Relaxed crystal structures

LaBiO2I2 (P4mm), relaxed in HSE06+D3:
{"group": "P4mm", "cell": {"a": 4.034, "c": 8.828}, "sites": [["La", "1a", 0, 0, 0], ["Bi", "1b", 0.5, 0.5, 0.2711], ["O", "2c", 0.5, 0, 0.1394], ["I", "1a", 0, 0, 0.476], ["I", "1b", 0.5, 0.5, 0.7929]]}

Ba2LaBiO6 (R-3), relaxed in HSE06+D3:
{"group": "R-3", "cell": {"a": 6.189, "c": 14.833}, "sites": [["La", "3a", 0, 0, 0], ["Bi", "3b", 0, 0, 0.5], ["Ba", "6c", 0, 0, 0.2533], ["O", "18f", 0.5555, 0.9754, 0.247]]}

K2LaBiSe4 (P2/m), relaxed in HSE06+D3:
{"group": "P2/m", "cell": {"a": 7.412, "b": 4.282, "c": 7.869, "beta": 108.29}, "sites": [["La", "1a", 0, 0, 0], ["Bi", "1e", 0.5, 0.5, 0], ["K", "1f", 0, 0.5, 0.5], ["K", "1g", 0.5, 0, 0.5], ["Se", "2m", 0.2654, 0, 0.7827], ["Se", "2n", 0.7557, 0.5, 0.7814]]}

K2LaBiTe4 (P2/m), relaxed in HSE06+D3:
{"group": "P2/m", "cell": {"a": 7.875, "b": 4.524, "c": 8.393, "beta": 108.13}, "sites": [["La", "1a", 0, 0, 0], ["Bi", "1e", 0.5, 0.5, 0], ["K", "1f", 0, 0.5, 0.5], ["K", "1g", 0.5, 0, 0.5], ["Te", "2m", 0.2667, 0, 0.7802], ["Te", "2n", 0.7524, 0.5, 0.7773]]}

K2LaBiTe4 (R-3m), relaxed in HSE06+D3:
{"group": "R-3m", "cell": {"a": 4.521, "c": 47.917}, "sites": [["La", "3a", 0, 0, 0], ["Bi", "3b", 0, 0, 0.5], ["K", "6c", 0, 0, 0.249], ["Te", "6c", 0, 0, 0.1307], ["Te", "6c", 0, 0, 0.3714]]}

Cs2LaBiTe4 (R-3m), relaxed in HSE06+D3:
{"group": "R-3m", "cell": {"a": 4.562, "c": 52.533}, "sites": [["La", "3a", 0, 0, 0], ["Bi", "3b", 0, 0, 0.5], ["Cs", "6c", 0, 0, 0.2489], ["Te", "6c", 0, 0, 0.1342], ["Te", "6c", 0, 0, 0.3677]]}

Cs2LaBiSe4 (R-3m), relaxed in HSE06+D3:
{"group": "R-3m", "cell": {"a": 4.319, "c": 49.333}, "sites": [["La", "3a", 0, 0, 0], ["Bi", "3b", 0, 0, 0.5], ["Cs", "6c", 0, 0, 0.249], ["Se", "6c", 0, 0, 0.1346], ["Se", "6c", 0, 0, 0.3666]]}

Na2LaBiTe4 (P2/m), relaxed in HSE06+D3:
{"group": "P2/m", "cell": {"a": 7.75, "b": 4.456, "c": 7.719, "beta": 109.56}, "sites": [["La", "1a", 0, 0, 0], ["Bi", "1e", 0.5, 0.5, 0], ["Na", "1f", 0, 0.5, 0.5], ["Na", "1g", 0.5, 0, 0.5], ["Te", "2m", 0.2579, 0, 0.7531], ["Te", "2n", 0.7431, 0.5, 0.7508]]}

Na2LaBiS4 (I-4m2), relaxed in rev-vdW-DF2:
{"group": "I-4m2", "cell": {"a": 5.73, "c": 11.751}, "sites": [["Bi", "2a", 0, 0, 0], ["Na", "2b", 0, 0, 0.5], ["La", "2c", 0, 0.5, 0.25], ["Na", "2d", 0, 0.5, 0.75], ["S", "4e", 0, 0, 0.2404], ["S", "4f", 0, 0.5, 0.0044]]}

Na2LaBiO4 (C2), relaxed in r2SCAN+rVV10:
{"group": "C2", "cell": {"a": 6.973, "b": 6.917, "c": 6.106, "beta": 124.36}, "sites": [["Bi", "2a", 0, 0.05, 0], ["Na", "2a", 0, 0.5423, 0], ["La", "2b", 0, 0.2968, 0.5], ["Na", "2b", 0, 0.7955, 0.5], ["O", "4c", 0.2396, 0.0499, 0.4773], ["O", "4c", 0.7887, 0.2631, 0.0206]]}

Na2LaBiS4 (C2), relaxed in HSE06+D3:
{"group": "C2", "cell": {"a": 8.033, "b": 8.061, "c": 7.027, "beta": 124.96}, "sites": [["Bi", "2a", 0, 0.024, 0], ["Na", "2a", 0, 0.5026, 0], ["La", "2b", 0, 0.25, 0.5], ["Na", "2b", 0, 0.7525, 0.5], ["S", "4c", 0.2425, 0.0025, 0.4843], ["S", "4c", 0.7628, 0.2403, 0.0041]]}

K2LaBiSe4 (C2), relaxed in r2SCAN+rVV10:
{"group": "C2", "cell": {"a": 8.854, "b": 8.851, "c": 7.609, "beta": 123.73}, "sites": [["Bi", "2a", 0, 0.028, 0], ["K", "2a", 0, 0.4996, 0], ["La", "2b", 0, 0.2332, 0.5], ["K", "2b", 0, 0.7396, 0.5], ["Se", "4c", 0.2336, -0.0102, 0.4648], ["Se", "4c", 0.7837, 0.2301, 0.0296]]}

Na2LaBiTe4 (C2/m), relaxed in r2SCAN+rVV10:
{"group": "C2/m", "cell": {"a": 15.111, "b": 4.542, "c": 7.869, "beta": 99.97}, "sites": [["La", "2a", 0, 0, 0], ["Bi", "2d", 0, 0.5, 0.5], ["Na", "4i", 0.7516, 0, 0.2516], ["Te", "4i", 0.1209, 0, 0.3798], ["Te", "4i", 0.3771, 0, 0.132]]}

Na2LaBiTe4 (C2/m), relaxed in HSE06+D3:
{"group": "C2/m", "cell": {"a": 14.674, "b": 4.458, "c": 7.75, "beta": 100.13}, "sites": [["La", "2a", 0, 0, 0], ["Bi", "2d", 0, 0.5, 0.5], ["Na", "4i", 0.7499, 0, 0.2509], ["Te", "4i", 0.1241, 0, 0.382], ["Te", "4i", 0.3738, 0, 0.1324]]}
